Relaxed point defects in Fe5Co4 (I4/mmm)

Each is one defect in a periodic cell, named by the atoms that it adds and removes. Nearby atoms may have rearranged, and its site needn't be the most stable one. Unless it was free, the lattice is the bulk crystal's, which may come from another functional.

One Fe vacancy (Co48Fe59, net moment 259.9 μB), relaxed in r2SCAN:
107
Lattice="5.6687 8.5031 0 5.6687 -8.5031 0 -1.4172 4.2515 -12.8413" pbc="T T T"
Fe 4.25 -1.418 -12.831
Fe 1.411 1.418 -12.835
Fe 4.253 1.418 -12.837
Fe 7.084 1.413 -12.837
Fe 1.41 4.249 -12.837
Fe 4.253 4.248 -12.838
Fe 7.084 4.251 -12.838
Fe 9.918 4.251 -12.835
Fe 1.413 7.082 -12.832
Fe 4.251 7.082 -12.834
Fe 7.084 7.084 -12.831
Fe 4.251 9.915 -12.837
Co 5.655 -2.846 -11.407
Co 2.831 0 -11.416
Co 5.674 0.005 -11.411
Co -0.012 2.835 -11.411
Co 2.831 2.833 -11.419
Co 5.675 2.832 -11.414
Co 8.502 2.833 -11.436
Co 2.832 5.665 -11.419
Co 5.675 5.66 -11.412
Co 8.504 5.66 -11.409
Co 2.832 8.505 -11.413
Co 5.662 8.507 -11.411
Fe 4.253 -1.42 -9.995
Fe 7.077 -1.423 -9.996
Fe 1.406 1.419 -9.994
Fe 4.251 1.414 -10.001
Fe 7.132 1.461 -9.956
Fe 7.125 4.213 -9.963
Fe 1.409 4.251 -9.998
Fe 4.252 4.251 -10.001
Fe 4.255 7.082 -10
Fe 7.085 7.081 -9.992
Fe 4.212 9.958 -9.963
Fe 4.197 -4.305 -9.929
Co 2.842 -2.82 -8.57
Co 5.656 -2.846 -8.575
Co 2.831 0.004 -8.581
Co 5.676 0.009 -8.584
Co 0.01 2.842 -8.57
Co 2.834 2.833 -8.582
Co 5.65 2.831 -8.588
Co 2.834 5.665 -8.583
Co 5.676 5.656 -8.581
Co 2.831 8.478 -8.588
Co 5.657 8.508 -8.58
Fe 4.256 -1.401 -7.176
Fe 7.08 -1.42 -7.172
Fe 1.409 1.417 -7.17
Fe 4.253 1.417 -7.171
Fe 7.129 1.459 -7.213
Fe 9.86 1.464 -7.238
Fe 7.133 4.194 -7.237
Fe 1.428 4.253 -7.175
Fe 4.255 4.251 -7.172
Fe 4.255 7.083 -7.173
Fe 7.081 7.083 -7.171
Co 4.251 -4.249 -7.119
Fe 5.65 -5.665 -5.695
Fe 5.651 -2.852 -5.692
Fe 2.838 -2.85 -5.696
Fe 2.832 0 -5.675
Fe 5.675 0.004 -5.68
Fe 8.504 0.008 -5.688
Fe 2.833 2.833 -5.674
Fe 5.681 2.834 -5.687
Fe 8.518 2.85 -5.665
Fe 2.832 5.665 -5.676
Fe 5.677 5.657 -5.682
Fe 5.656 8.51 -5.682
Co 7.08 -4.255 -4.268
Co 4.25 -1.419 -4.271
Co 7.085 -1.419 -4.268
Co 1.411 1.418 -4.266
Co 4.254 1.418 -4.265
Co 7.088 1.419 -4.265
Co 9.92 1.418 -4.265
Co 4.254 4.247 -4.265
Co 7.088 4.252 -4.264
Co 4.252 7.083 -4.27
Co 7.083 7.085 -4.269
Co 4.253 -4.248 -4.248
Fe 5.667 -5.67 -2.842
Fe 2.832 -2.833 -2.845
Fe 5.668 -2.834 -2.845
Fe 2.832 0 -2.846
Fe 5.668 0 -2.847
Fe 8.502 -0.004 -2.847
Fe 2.832 2.832 -2.844
Fe 5.669 2.833 -2.843
Fe 8.502 2.833 -2.839
Fe 2.834 5.665 -2.845
Fe 5.667 5.666 -2.844
Fe 5.666 8.5 -2.846
Co 4.25 -4.251 -1.417
Co 7.084 -4.253 -1.419
Co 1.414 -1.418 -1.421
Co 4.25 -1.417 -1.42
Co 7.086 -1.419 -1.422
Co 1.414 1.415 -1.419
Co 4.249 1.415 -1.42
Co 7.085 1.415 -1.419
Co 9.919 1.416 -1.419
Co 4.25 4.247 -1.419
Co 7.085 4.25 -1.419
Co 4.25 7.083 -1.423

One Co vacancy (Co47Fe60, net moment 260.8 μB), relaxed in r2SCAN:
107
Lattice="5.6687 8.5031 0 5.6687 -8.5031 0 -1.4172 4.2515 -12.8413" pbc="T T T"
Co 5.661 -2.827 -11.431
Co 2.834 0 -11.404
Co 5.66 0 -11.43
Co 0.008 2.827 -11.431
Co 2.834 2.829 -11.431
Co 5.661 2.827 -11.431
Co 8.503 2.833 -11.424
Co 2.834 5.67 -11.424
Co 5.677 5.676 -11.431
Co 8.503 5.674 -11.431
Co 2.834 8.503 -11.423
Co 5.677 8.503 -11.43
Fe 4.253 -4.252 -10.01
Fe 4.252 -1.419 -10.005
Fe 1.417 1.42 -10.005
Fe 4.252 1.42 -10.005
Fe 7.082 1.415 -10.005
Fe 1.416 4.253 -10.01
Fe 4.252 4.253 -10.01
Fe 7.085 4.251 -10.01
Fe 1.413 7.088 -10.005
Fe 4.255 7.088 -10.005
Fe 7.086 7.084 -10.005
Fe 4.255 9.918 -10.005
Co 5.668 -2.834 -8.584
Co 2.834 0.001 -8.58
Co 5.668 0.001 -8.582
Co 0 2.834 -8.584
Co 2.834 2.837 -8.585
Co 5.668 2.835 -8.584
Co 8.504 2.833 -8.584
Co 2.834 5.669 -8.584
Co 5.669 5.668 -8.584
Co 8.504 5.667 -8.585
Co 2.834 8.502 -8.583
Co 5.67 8.502 -8.582
Fe 4.251 -4.252 -7.172
Fe 4.251 -1.416 -7.169
Fe 7.085 -1.417 -7.169
Fe 1.417 1.418 -7.17
Fe 4.251 1.419 -7.169
Fe 7.086 1.417 -7.169
Fe 1.416 4.253 -7.172
Fe 4.252 4.253 -7.17
Fe 7.087 4.251 -7.172
Fe 4.251 7.085 -7.169
Fe 7.087 7.086 -7.169
Fe 4.252 9.918 -7.169
Fe 5.67 -5.671 -5.665
Fe 2.834 -2.833 -5.665
Fe 5.669 -2.832 -5.666
Fe 2.833 0.001 -5.66
Fe 5.669 0.001 -5.661
Fe 8.502 -0.002 -5.661
Fe 2.831 2.837 -5.665
Fe 5.672 2.836 -5.665
Fe 8.503 2.831 -5.665
Fe 2.831 5.667 -5.665
Fe 5.673 5.667 -5.665
Fe 5.67 8.501 -5.661
Co 4.252 -4.252 -4.274
Co 4.252 1.419 -4.256
Co 4.252 4.252 -4.257
Co 4.252 7.084 -4.256
Co 7.077 -4.251 -4.25
Co 1.426 -1.425 -4.248
Co 4.252 -1.423 -4.249
Co 7.077 -1.424 -4.249
Co 1.409 1.424 -4.249
Co 7.094 1.424 -4.248
Co 9.92 1.422 -4.249
Co 7.095 4.251 -4.25
Fe 5.625 -5.626 -2.796
Fe 2.879 -2.878 -2.795
Fe 5.624 -2.878 -2.796
Fe 8.499 -2.834 -2.84
Fe 2.831 0.001 -2.838
Fe 5.673 0.001 -2.838
Fe 8.499 -0.001 -2.839
Fe 2.831 2.834 -2.84
Fe 5.672 2.834 -2.841
Fe 8.548 2.877 -2.795
Fe 5.673 5.669 -2.84
Fe 5.673 8.502 -2.838
Co 7.102 -4.251 -1.42
Co 1.425 -1.425 -1.42
Co 4.252 -1.397 -1.42
Co 7.078 -1.425 -1.42
Co 1.409 1.425 -1.42
Co 4.252 1.421 -1.42
Co 7.094 1.425 -1.42
Co 9.92 1.397 -1.42
Co 4.252 4.252 -1.42
Co 7.07 4.251 -1.42
Co 4.251 7.082 -1.42
Fe 5.623 -5.624 -0.045
Fe 2.879 -2.878 -0.044
Fe 5.623 -2.878 -0.045
Fe 8.499 -2.833 0
Fe 0.004 0 -0.002
Fe 2.83 0 -0.002
Fe 5.673 0 -0.002
Fe 8.499 0 -0.002
Fe 2.83 2.834 0
Fe 5.673 2.833 0
Fe 8.548 2.878 -0.044
Fe 5.673 5.67 0
